Relaxed structures: MoSi2 on CdSe(000-1)

The contact is strained to fit the semiconductor's face, in one or more orientations, and the learned potential PET-MAD chose the terminations. DFT then relaxed each cell, with the semiconductor's middle held.

A periodic cell with two interfaces (Cd42Mo40Se49Si71), relaxed in r2SCAN:
202
Lattice="-4.3461 7.5277 0 -8.6923 -7.5277 0 1.7244 5.0413 41.3949" pbc="T T T"
Cd -8.692 -2.509 1.332
Cd -4.346 -2.509 1.332
Cd -10.865 1.255 1.332
Cd -6.519 1.255 1.332
Cd -2.173 1.255 1.332
Cd -4.346 5.018 1.332
Se -6.519 -3.764 2.212
Se -8.692 0 2.212
Se -4.346 0 2.212
Se -6.519 3.764 2.212
Se -2.173 3.764 2.212
Se -4.346 7.528 2.212
Cd -6.519 -3.764 4.877
Cd -8.692 0 4.877
Cd -4.346 0 4.877
Cd -6.519 3.764 4.877
Cd -2.173 3.764 4.877
Cd -4.346 7.528 4.877
Se -8.692 -2.509 5.757
Se -4.346 -2.509 5.757
Se -10.865 1.255 5.757
Se -6.519 1.255 5.757
Se -2.173 1.255 5.757
Se -4.346 5.018 5.757
Cd -8.757 -2.681 8.405
Cd -4.38 -2.179 8.387
Cd -10.93 1.083 8.405
Cd -6.553 1.585 8.387
Cd -2.167 1.163 8.477
Cd -4.34 4.927 8.477
Se -6.423 -3.831 8.935
Se -8.596 -0.067 8.935
Se -4.518 0.272 9.464
Se -2.139 3.632 9.465
Se -6.691 4.036 9.464
Se -4.312 7.396 9.465
Cd -7.924 -0.51 11.387
Cd -10.097 3.254 11.387
Cd -4.905 1.039 12.212
Cd -1.706 3.197 12.175
Cd -7.078 4.803 12.213
Cd -3.879 6.96 12.175
Se -5.907 -1.831 12.443
Se -8.08 1.932 12.443
Se -7.795 -5.364 12.496
Se -9.968 -1.6 12.496
Se -2.353 0.078 12.455
Se -4.527 3.842 12.455
Si -6.316 -2.077 14.747
Si -8.489 1.686 14.748
Si -9.54 -1.423 14.765
Si -2.46 0.076 14.802
Si -5.564 0.895 14.75
Si -11.713 2.341 14.765
Si -1.67 3.099 14.789
Si -4.633 3.839 14.802
Si -7.738 4.659 14.75
Si -3.844 6.863 14.789
Mo -8.335 -3.244 16.123
Mo -7.526 -0.27 16.094
Mo -10.508 0.519 16.124
Mo -9.7 3.494 16.094
Mo -4.443 -0.995 16.176
Mo -0.549 1.237 16.174
Mo -3.585 1.973 16.196
Mo -6.616 2.769 16.176
Mo -2.722 5.001 16.172
Mo -5.758 5.737 16.196
Si -6.399 -2.13 17.405
Si -9.464 -1.39 17.411
Si -5.552 0.874 17.407
Si -8.572 1.634 17.405
Si -11.637 2.374 17.411
Si -1.623 3.128 17.409
Si -7.725 4.638 17.407
Si -3.796 6.891 17.409
Si -2.487 0.1 17.453
Si -4.66 3.864 17.453
Si -8.365 -3.267 18.726
Si -4.458 -1.012 18.744
Si -7.499 -0.258 18.731
Si -10.538 0.496 18.726
Si -0.539 1.246 18.741
Si -6.631 2.752 18.744
Si -9.671 3.506 18.731
Si -2.713 5.009 18.741
Si -3.581 1.993 18.753
Si -5.754 5.757 18.752
Mo -9.449 -1.386 20.049
Mo -6.409 -2.14 20.056
Mo -2.499 0.115 20.078
Mo -5.547 0.866 20.074
Mo -8.583 1.624 20.056
Mo -11.622 2.378 20.052
Mo -1.623 3.129 20.063
Mo -4.673 3.878 20.076
Mo -7.72 4.63 20.073
Mo -3.797 6.894 20.062
Si -8.366 -3.27 21.359
Si -4.454 -1.012 21.376
Si -7.499 -0.261 21.366
Si -10.538 0.493 21.359
Si -3.583 1.998 21.375
Si -6.627 2.752 21.376
Si -9.67 3.505 21.366
Si -2.715 5.009 21.368
Si -5.756 5.762 21.375
Si -4.887 8.774 21.366
Si -6.414 -2.143 22.708
Si -9.456 -1.391 22.702
Si -2.493 0.12 22.717
Si -5.541 0.869 22.722
Si -8.587 1.619 22.708
Si -11.625 2.375 22.698
Si -1.628 3.131 22.705
Si -4.67 3.881 22.718
Si -7.712 4.634 22.721
Si -3.798 6.892 22.705
Mo -8.363 -3.275 23.995
Mo -4.452 -1.012 24.033
Mo -7.502 -0.264 24.013
Mo -10.54 0.496 23.994
Mo -3.577 2.001 24.022
Mo -6.63 2.75 24.03
Mo -9.674 3.501 24.015
Mo -2.719 5.008 23.996
Mo -5.752 5.769 24.022
Mo -4.886 8.775 24.014
Si -6.408 -2.137 25.342
Si -5.54 0.871 25.347
Si -8.576 1.621 25.344
Si -1.628 3.142 25.335
Si -7.711 4.633 25.349
Si -0.775 6.129 25.331
Si -3.789 6.886 25.335
Si -2.932 9.903 25.323
Si -2.498 0.116 25.351
Si -4.679 3.879 25.36
Si 0.323 4.249 26.616
Si -1.851 8.022 26.614
Si -4.872 8.785 26.621
Si -4.453 -1.012 26.728
Si -7.53 -0.279 26.664
Si -3.543 2.026 26.674
Si -6.632 2.747 26.742
Si -9.697 3.482 26.655
Si -2.732 5.001 26.669
Si -5.72 5.785 26.68
Mo -6.505 -2.202 27.948
Mo -5.528 0.862 27.86
Mo -1.548 3.145 27.923
Mo -7.744 4.628 27.863
Mo -0.8 6.114 27.884
Mo -3.733 6.964 27.918
Mo -8.685 1.559 27.951
Mo -4.626 3.911 27.955
Mo -6.738 7.71 27.991
Mo -2.956 9.888 27.98
Si -2.76 4.993 29.273
Se 0.348 4.339 29.488
Se -1.76 7.992 29.496
Se -4.932 8.732 29.531
Se -7.052 -0.014 29.617
Se -3.997 1.776 29.598
Se -9.327 3.705 29.599
Se -6.202 5.492 29.609
Cd -2.64 5.032 31.838
Cd -7.034 -2.487 32.058
Cd -9.17 1.219 32.071
Cd -4.794 1.279 32.153
Cd -6.974 5.049 32.171
Cd -4.853 8.774 32.316
Se -4.839 -1.249 32.927
Se -7.007 2.513 32.925
Se -2.639 2.592 33.019
Se -4.754 6.254 33.02
Se -0.499 6.264 32.968
Se -2.623 10.059 32.951
Cd -6.968 2.532 35.638
Cd -2.622 2.532 35.638
Cd -9.141 6.296 35.638
Cd -4.795 6.296 35.638
Cd -0.449 6.296 35.638
Cd -2.622 10.06 35.638
Se -6.968 -2.486 36.518
Se -9.141 1.277 36.518
Se -4.795 1.277 36.518
Se -6.968 5.041 36.518
Se -2.622 5.041 36.518
Se -4.795 8.805 36.518
Cd -6.968 -2.486 39.183
Cd -9.141 1.277 39.183
Cd -4.795 1.277 39.183
Cd -6.968 5.041 39.183
Cd -2.622 5.041 39.183
Cd -4.795 8.805 39.183
Se -6.968 2.532 40.063
Se -2.622 2.532 40.063
Se -9.141 6.296 40.063
Se -4.795 6.296 40.063
Se -0.449 6.296 40.063
Se -2.622 10.06 40.063

A periodic cell with two interfaces (Cd21Mo19Se24Si36), relaxed in r2SCAN:
100
Lattice="6.5192 3.7639 0 -6.5192 3.7639 0 -2.8909 1.614 41.1398" pbc="T T T"
Cd -2.173 1.255 1.332
Cd -4.346 5.018 1.332
Cd 0 5.019 1.332
Se -6.519 3.764 2.212
Se -2.173 3.764 2.212
Se 2.173 3.764 2.212
Cd -6.519 3.764 4.877
Cd -2.173 3.764 4.877
Cd 2.173 3.764 4.877
Se -2.173 1.255 5.757
Se -4.346 5.018 5.757
Se 0 5.019 5.757
Cd -2.184 1.258 8.403
Cd -4.357 5.022 8.403
Cd -0.011 5.022 8.403
Se -6.531 3.766 9.271
Se -2.185 3.766 9.271
Se 2.161 3.766 9.271
Cd -6.557 3.771 11.914
Cd -2.211 3.771 11.914
Cd 2.135 3.772 11.914
Se -4.38 2.52 12.827
Se -0.034 2.52 12.827
Se -2.207 6.284 12.827
Si -2.159 1.236 15.528
Si -4.332 5 15.528
Si 0.014 5 15.527
Mo -0.001 2.487 15.564
Si -2.188 3.737 15.564
Si 2.158 3.737 15.562
Mo -2.174 6.25 15.563
Mo 2.172 6.251 15.564
Si -0.015 7.501 15.563
Si -3.267 1.863 17.796
Si -1.082 3.109 17.802
Mo -7.608 4.369 17.831
Mo -3.262 4.369 17.831
Mo 1.084 4.369 17.83
Si -5.44 5.627 17.796
Si -1.094 5.627 17.794
Si -3.255 6.873 17.799
Si 1.091 6.873 17.802
Si -2.172 1.229 20.113
Mo -4.35 2.487 20.114
Mo -0.003 2.488 20.114
Si -6.527 3.748 20.11
Si -2.182 3.746 20.111
Si 2.166 3.746 20.1
Si -4.346 4.992 20.113
Si 0.002 4.992 20.107
Mo -2.176 6.252 20.111
Si -3.266 1.866 22.408
Si -5.429 3.113 22.4
Si -1.086 3.108 22.4
Mo -7.608 4.371 22.41
Mo -3.264 4.368 22.41
Mo 1.085 4.369 22.403
Si -5.441 5.626 22.407
Si -1.099 5.63 22.384
Si -3.262 6.877 22.387
Si 0.021 4.984 24.632
Si -2.172 1.228 24.74
Mo -4.343 2.487 24.705
Mo 0 2.485 24.704
Si -6.523 3.747 24.717
Si -2.179 3.743 24.719
Si 2.162 3.747 24.724
Si -4.345 4.993 24.744
Mo -2.189 6.257 24.659
Si -1.062 5.606 26.711
Si -1.081 3.044 26.994
Si -5.36 3.155 26.999
Mo -3.224 4.393 27.001
Mo 1.036 4.398 26.988
Si -5.463 5.628 27.04
Si 3.239 5.617 27.045
Si -3.292 6.905 27.001
Mo -1.09 8.085 26.98
Mo -1.111 5.583 28.989
Se -3.17 4.436 29.675
Se 0.951 4.452 29.656
Se -1.092 7.937 29.69
Cd -5.058 5.337 31.742
Cd 3.659 5.357 31.744
Cd -0.771 5.403 31.938
Se -0.698 2.838 32.712
Se 1.491 6.612 32.718
Se -2.96 6.655 32.767
Cd -0.718 2.869 35.383
Cd -2.891 6.633 35.383
Cd 1.455 6.632 35.383
Se -5.064 5.378 36.263
Se -0.718 5.378 36.263
Se 3.628 5.378 36.263
Cd -5.064 5.378 38.928
Cd -0.718 5.378 38.928
Cd 3.628 5.378 38.928
Se -0.718 2.869 39.808
Se -2.891 6.633 39.808
Se 1.455 6.632 39.808

A periodic cell with two interfaces (Cd27Mo25Se33Si40), relaxed in r2SCAN:
125
Lattice="8.6923 0 0 4.3461 7.5277 0 2.8973 1.5093 39.4503" pbc="T T T"
Cd 2.173 1.255 1.332
Cd 6.519 1.255 1.332
Cd 4.346 5.019 1.332
Cd 8.692 5.019 1.332
Se 6.519 3.764 2.212
Se 10.865 3.764 2.212
Se 8.692 7.528 2.212
Se 13.038 7.528 2.212
Cd 6.519 3.764 4.877
Cd 10.865 3.764 4.877
Cd 8.692 7.528 4.877
Cd 13.038 7.528 4.877
Se 2.173 1.255 5.757
Se 6.519 1.255 5.757
Se 4.346 5.018 5.757
Se 8.692 5.018 5.757
Cd 2.286 1.313 8.443
Cd 6.644 1.29 8.383
Cd 4.201 5.028 8.415
Cd 8.703 4.982 8.451
Se 6.413 3.775 9.295
Se 10.817 3.757 9.336
Se 8.853 7.528 9.263
Se 13.131 7.56 9.363
Cd 5.587 3.258 11.777
Cd 9.619 7.788 11.832
Cd 12.975 7.769 12.007
Se 2.816 1.812 12.141
Se 7.128 6.167 12.131
Se 11.841 5.021 12.237
Se 8.52 3.237 12.756
Mo 6.866 1.693 14.036
Mo 11.064 3.346 14.072
Mo 6.857 4.743 14.123
Mo 11.175 6.461 14.097
Mo 6.728 7.792 14.063
Si 4.925 3.278 14.851
Si 9.275 1.747 14.973
Si 9.258 4.881 14.987
Si 4.907 6.321 15.014
Si 9.178 7.825 14.976
Si 3.068 1.83 15.963
Si 7.441 3.259 16.039
Si 11.78 4.813 15.991
Si 7.408 6.296 16
Si 11.78 7.847 16.081
Mo 5.551 1.799 17.007
Mo 9.907 3.303 17.026
Mo 5.563 4.804 17.032
Mo 9.909 6.326 17.033
Mo 5.558 7.813 17.041
Si 8.061 1.802 18.025
Si 3.705 3.307 17.996
Si 8.05 4.811 18.01
Si 12.395 6.308 18.022
Si 8.045 7.824 18.001
Si 10.509 1.805 19.017
Si 6.154 3.301 19.01
Si 10.504 4.811 19.005
Si 6.158 6.306 19.014
Si 10.499 7.828 19.011
Mo 4.303 1.801 20.015
Mo 8.651 3.304 20.02
Mo 4.305 4.807 20.02
Mo 8.648 6.317 20.015
Mo 12.999 7.82 20.022
Si 6.798 1.794 21.026
Si 11.144 3.311 21.025
Si 6.793 4.807 21.022
Si 11.145 6.31 21.023
Si 6.799 7.823 21.022
Si 9.253 1.791 22.025
Si 4.903 3.302 22.035
Si 9.244 4.813 22.02
Si 4.906 6.316 22.031
Si 9.256 7.825 22.025
Mo 3.058 1.799 23.007
Mo 7.395 3.302 23.003
Mo 11.745 4.811 23.01
Mo 7.392 6.32 23
Mo 11.746 7.814 23.003
Si 9.862 3.31 23.99
Si 5.506 4.809 24.032
Si 9.869 6.305 24.011
Si 14.235 7.802 24.045
Si 5.541 1.819 24.054
Si 8.045 1.759 25.037
Si 7.994 4.819 25.047
Si 8.071 7.851 25.027
Si 3.659 3.282 25.144
Si 12.373 6.332 25.115
Mo 10.45 1.787 25.944
Mo 10.386 4.799 25.927
Mo 6.166 3.302 25.972
Mo 6.186 6.34 25.988
Mo 10.488 7.812 25.967
Se 8.898 3.262 27.272
Se 9.134 6.303 27.498
Se 4.884 4.839 27.552
Se 5.589 1.747 27.892
Se 14.339 7.92 27.937
Cd 2.959 1.436 29.984
Cd 7.317 1.564 30.042
Cd 5.185 5.207 30.231
Cd 9.558 5.336 30.168
Se 9.493 2.797 30.96
Se 7.338 6.499 31.041
Se 11.722 6.586 30.994
Se 5.05 2.709 31.084
Cd 5.07 2.764 33.694
Cd 9.416 2.764 33.694
Cd 7.243 6.528 33.694
Cd 11.59 6.528 33.694
Se 2.897 1.509 34.573
Se 7.243 1.509 34.573
Se 5.07 5.273 34.573
Se 9.416 5.273 34.573
Cd 2.897 1.509 37.238
Cd 7.243 1.509 37.238
Cd 5.07 5.273 37.238
Cd 9.416 5.273 37.238
Se 5.07 2.764 38.118
Se 9.416 2.764 38.118
Se 7.243 6.528 38.118
Se 11.59 6.528 38.118
